Relaxed crystal structures

KNaS2O7 (P-1), relaxed in r2SCAN+rVV10:
{"group": "P-1", "cell": {"a": 5.838, "b": 7.082, "c": 7.281, "alpha": 100.29, "beta": 90.85, "gamma": 95.94}, "sites": [["K", "2i", 0.2119, 0.28, 0.4322], ["Na", "2i", 0.1923, 0.1509, 0.9006], ["S", "2i", 0.2816, 0.6691, 0.9041], ["S", "2i", 0.3029, 0.7821, 0.3119], ["O", "2i", 0.1121, 0.8985, 0.3104], ["O", "2i", 0.107, 0.8003, 0.8923], ["O", "2i", 0.2249, 0.477, 0.7982], ["O", "2i", 0.2846, 0.6583, 0.45], ["O", "2i", 0.2708, 0.621, 0.1176], ["O", "2i", 0.4731, 0.111, 0.6923], ["O", "2i", 0.4869, 0.2442, 0.1155]]}

Y2S3 (P21/m), relaxed in r2SCAN+rVV10:
{"group": "P2_1/m", "cell": {"a": 10.172, "b": 4.014, "c": 17.57, "beta": 98.66}, "sites": [["Y", "2e", 0.0137, 0.25, 0.1016], ["Y", "2e", 0.311, 0.25, 0.4794], ["Y", "2e", 0.3125, 0.25, 0.7796], ["Y", "2e", 0.3756, 0.25, 0.0698], ["Y", "2e", 0.67, 0.25, 0.7188], ["Y", "2e", 0.9508, 0.25, 0.385], ["S", "2e", 0.1325, 0.25, 0.9682], ["S", "2e", 0.1803, 0.25, 0.3173], ["S", "2e", 0.2321, 0.25, 0.627], ["S", "2e", 0.4475, 0.25, 0.9248], ["S", "2e", 0.4932, 0.25, 0.2322], ["S", "2e", 0.5484, 0.25, 0.576], ["S", "2e", 0.789, 0.25, 0.8694], ["S", "2e", 0.8626, 0.25, 0.2182], ["S", "2e", 0.8847, 0.25, 0.5332]]}

NaSCN (Pnma), relaxed in r2SCAN+rVV10:
{"group": "Pnma", "cell": {"a": 13.195, "b": 3.963, "c": 5.545}, "sites": [["Na", "4c", 0.1046, 0.25, 0.0483], ["C", "4c", 0.3858, 0.25, 0.1121], ["N", "4c", 0.4367, 0.25, 0.2868], ["S", "4c", 0.3138, 0.25, 0.8735]]}

SrS2 (I4/mcm), relaxed in r2SCAN+rVV10:
{"group": "I4/mcm", "cell": {"a": 6.1, "c": 7.628}, "sites": [["Sr", "4a", 0, 0, 0.25], ["S", "8h", 0.1223, 0.6223, 0]]}

MgSO4 (Pnma), relaxed in r2SCAN+rVV10:
{"group": "Pnma", "cell": {"a": 8.599, "b": 6.608, "c": 4.727}, "sites": [["Mg", "4a", 0, 0, 0], ["S", "4c", 0.1792, 0.25, 0.4777], ["O", "4c", 0.1258, 0.25, 0.7772], ["O", "4c", 0.3534, 0.25, 0.4602], ["O", "8d", 0.125, 0.0656, 0.339]]}

CsHS2O7 (P-1), relaxed in r2SCAN+rVV10:
{"group": "P-1", "cell": {"a": 5.363, "b": 7.822, "c": 8.567, "alpha": 94.04, "beta": 103.69, "gamma": 106.16}, "sites": [["Cs", "2i", 0.2074, 0.3128, 0.1337], ["H", "2i", 0.1907, 0.8916, 0.3611], ["S", "2i", 0.1527, 0.3134, 0.6123], ["S", "2i", 0.4814, 0.1334, 0.8129], ["O", "2i", 0.1042, 0.8466, 0.4502], ["O", "2i", 0.1582, 0.4062, 0.7641], ["O", "2i", 0.195, 0.4086, 0.4809], ["O", "2i", 0.2349, 0.0245, 0.8395], ["O", "2i", 0.354, 0.966, 0.2411], ["O", "2i", 0.3686, 0.7125, 0.0647], ["O", "2i", 0.3912, 0.2224, 0.6428]]}

Cs3SbS3 (P213), relaxed in r2SCAN+rVV10:
{"group": "P2_13", "cell": {"a": 10.214}, "sites": [["Cs", "4a", 0.0595, 0.0595, 0.0595], ["Cs", "4a", 0.5636, 0.5636, 0.5636], ["Cs", "4a", 0.8197, 0.8197, 0.8197], ["Sb", "4a", 0.279, 0.279, 0.279], ["S", "12b", 0.0515, 0.2582, 0.3467]]}

KLiSO4 (P31c), relaxed in r2SCAN+rVV10:
{"group": "P31c", "cell": {"a": 5.069, "c": 8.663}, "sites": [["K", "2a", 0, 0, 0], ["Li", "2b", "1/3", "2/3", 0.1881], ["S", "2b", "1/3", "2/3", 0.7989], ["O", "2b", "1/3", "2/3", 0.9698], ["O", "6c", 0.057, 0.3906, 0.7436]]}

Rb3BS3 (P21/c), relaxed in r2SCAN+rVV10:
{"group": "P2_1/c", "cell": {"a": 10.107, "b": 6.345, "c": 13.029, "beta": 103.33}, "sites": [["Rb", "4e", 0.0364, 0.222, 0.3588], ["Rb", "4e", 0.2574, 0.6494, 0.4931], ["Rb", "4e", 0.4009, 0.0619, 0.2996], ["B", "4e", 0.2331, 0.1199, 0.6274], ["S", "4e", 0.0827, 0.2136, 0.1179], ["S", "4e", 0.2814, 0.5735, 0.2349], ["S", "4e", 0.3409, 0.1536, 0.5334]]}

Na2S (Pnma), relaxed in r2SCAN+rVV10:
{"group": "Pnma", "cell": {"a": 7.053, "b": 4.267, "c": 8.299}, "sites": [["Na", "4c", 0.0246, 0.25, 0.1702], ["Na", "4c", 0.1461, 0.25, 0.5717], ["S", "4c", 0.2535, 0.25, 0.8859]]}
